Relaxed surfaces of HfPtGe (Pnma)

Miller indices refer to the conventional cell with roughly a = 6.6 Å, b = 4.0 Å, c = 7.7 Å. A slab's termination, or an adsorbate's site, needn't be the most stable one. Unless it was free, the lattice is the bulk crystal's, which may come from another functional.

A (101) slab (8 Ge, 8 Hf and 8 Pt atoms), relaxed in RPBE:
24
Lattice="4.0214 0 0 0 10.2644 0 0 0 23.84" pbc="T T F"
Ge 1.005 7.686 7.283
Hf 3.016 9.735 7.884
Hf 1.005 4.906 8.136
Ge 1.005 1.379 8.204
Pt 3.016 2.864 8.452
Pt 3.016 7.013 8.875
Pt 1.005 9.153 9.748
Ge 3.016 4.769 10.119
Pt 1.005 3.183 10.566
Hf 3.016 1.005 10.768
Hf 1.005 6.421 11.09
Ge 3.016 8.53 11.222
Ge 1.005 1.734 12.618
Hf 3.016 3.844 12.75
Hf 1.005 9.26 13.072
Pt 3.016 7.081 13.274
Ge 1.005 5.495 13.721
Pt 3.016 1.112 14.092
Pt 1.005 3.252 14.965
Pt 1.005 7.4 15.388
Ge 3.016 8.885 15.636
Hf 3.016 5.358 15.704
Hf 1.005 0.529 15.956
Ge 3.016 2.578 16.557

A (101) slab with CO added as an adsorbate (1 C, 16 Ge, 16 Hf, 1 O and 16 Pt atoms), relaxed in RPBE with the first 24 atoms held:
50
Lattice="8.0429 0 0 0 10.2644 0 0 0 23.84" pbc="T T F"
Ge 1.005 7.686 6.033
Ge 5.027 7.686 6.033
Hf 3.016 9.735 6.634
Hf 7.038 9.735 6.634
Hf 1.005 4.906 6.886
Hf 5.027 4.906 6.886
Ge 1.005 1.379 6.954
Ge 5.027 1.379 6.954
Pt 3.016 2.864 7.202
Pt 7.038 2.864 7.202
Pt 3.016 7.013 7.625
Pt 7.038 7.013 7.625
Pt 1.005 9.153 8.498
Pt 5.027 9.153 8.498
Ge 3.016 4.769 8.869
Ge 7.038 4.769 8.869
Pt 1.005 3.183 9.316
Pt 5.027 3.183 9.316
Hf 3.016 1.005 9.518
Hf 7.038 1.005 9.518
Hf 1.005 6.421 9.84
Hf 5.027 6.421 9.84
Ge 3.016 8.53 9.972
Ge 7.038 8.53 9.972
Ge 0.964 1.771 11.356
Ge 5.07 1.757 11.372
Hf 3.064 3.893 11.522
Hf 7.001 3.888 11.487
Hf 1.072 9.298 11.746
Hf 4.943 9.279 11.764
Pt 3.016 7.045 12.025
Pt 7.022 7.081 12.048
Ge 0.987 5.513 12.456
Ge 5.045 5.531 12.677
Pt 3.03 1.141 12.783
Pt 7.03 1.062 12.893
Pt 1.018 3.134 13.614
Pt 5.1 3.224 13.755
Ge 6.997 8.987 13.968
Pt 4.938 7.66 14.105
Pt 1.091 7.796 14.06
Hf 7.299 5.189 14.599
Hf 2.773 5.453 14.642
Hf 1.291 0.408 14.675
Hf 4.72 0.424 14.684
Ge 7.067 2.318 15.271
Ge 3.018 2.689 15.281
Ge 3.047 8.387 15.474
C 1.134 5.567 15.968
O 0.041 5.524 16.592

A (101) slab with CO added as an adsorbate (1 C, 16 Ge, 16 Hf, 1 O and 16 Pt atoms), relaxed in RPBE with the first 24 atoms held:
50
Lattice="8.0429 0 0 0 10.2644 0 0 0 23.84" pbc="T T F"
Ge 1.005 7.686 6.033
Ge 5.027 7.686 6.033
Hf 3.016 9.735 6.634
Hf 7.038 9.735 6.634
Hf 1.005 4.906 6.886
Hf 5.027 4.906 6.886
Ge 1.005 1.379 6.954
Ge 5.027 1.379 6.954
Pt 3.016 2.864 7.202
Pt 7.038 2.864 7.202
Pt 3.016 7.013 7.625
Pt 7.038 7.013 7.625
Pt 1.005 9.153 8.498
Pt 5.027 9.153 8.498
Ge 3.016 4.769 8.869
Ge 7.038 4.769 8.869
Pt 1.005 3.183 9.316
Pt 5.027 3.183 9.316
Hf 3.016 1.005 9.518
Hf 7.038 1.005 9.518
Hf 1.005 6.421 9.84
Hf 5.027 6.421 9.84
Ge 3.016 8.53 9.972
Ge 7.038 8.53 9.972
Ge 1.005 1.737 11.377
Ge 5.027 1.733 11.37
Hf 3.024 3.846 11.497
Hf 7.03 3.846 11.497
Hf 1.004 9.268 11.821
Hf 5.028 9.26 11.819
Pt 3.017 7.087 12.025
Pt 7.037 7.085 12.024
Ge 1.006 5.489 12.465
Ge 5.027 5.505 12.473
Pt 3.027 1.119 12.843
Pt 7.026 1.118 12.843
Pt 1.005 3.253 13.704
Pt 5.027 3.261 13.72
Pt 1.005 7.388 14.12
Pt 5.027 7.424 14.136
Ge 3.003 8.902 14.363
Ge 7.05 8.901 14.371
Hf 3.021 5.371 14.453
Hf 7.033 5.371 14.453
Hf 5.026 0.54 14.698
Hf 1.005 0.541 14.795
Ge 3.002 2.599 15.298
Ge 7.052 2.599 15.298
C 0.995 10.26 16.984
O 0.99 9.998 18.109

A (101) slab (16 Ge, 16 Hf and 16 Pt atoms), relaxed in RPBE with the first 24 atoms held:
48
Lattice="8.0429 0 0 0 10.2644 0 0 0 23.84" pbc="T T F"
Ge 1.005 7.686 6.033
Ge 5.027 7.686 6.033
Hf 3.016 9.735 6.634
Hf 7.038 9.735 6.634
Hf 1.005 4.906 6.886
Hf 5.027 4.906 6.886
Ge 1.005 1.379 6.954
Ge 5.027 1.379 6.954
Pt 3.016 2.864 7.202
Pt 7.038 2.864 7.202
Pt 3.016 7.013 7.625
Pt 7.038 7.013 7.625
Pt 1.005 9.153 8.498
Pt 5.027 9.153 8.498
Ge 3.016 4.769 8.869
Ge 7.038 4.769 8.869
Pt 1.005 3.183 9.316
Pt 5.027 3.183 9.316
Hf 3.016 1.005 9.518
Hf 7.038 1.005 9.518
Hf 1.005 6.421 9.84
Hf 5.027 6.421 9.84
Ge 3.016 8.53 9.972
Ge 7.038 8.53 9.972
Ge 0.956 1.756 11.382
Ge 5.074 1.754 11.384
Hf 3.023 3.872 11.501
Hf 7.032 3.872 11.487
Hf 1.08 9.266 11.785
Hf 4.953 9.268 11.781
Pt 3.015 7.073 12.042
Pt 7.038 7.111 12.067
Ge 0.991 5.513 12.501
Ge 5.041 5.521 12.51
Pt 3.013 1.136 12.777
Pt 7.035 1.057 12.93
Pt 0.991 3.239 13.738
Pt 5.059 3.246 13.761
Ge 7.04 8.954 14.03
Pt 1.064 7.547 14.129
Pt 4.962 7.575 14.122
Hf 7.045 5.161 14.429
Hf 3.013 5.364 14.465
Hf 1.272 0.404 14.675
Hf 4.74 0.402 14.661
Ge 7.065 2.368 15.339
Ge 3.016 2.653 15.342
Ge 3.009 8.389 15.381
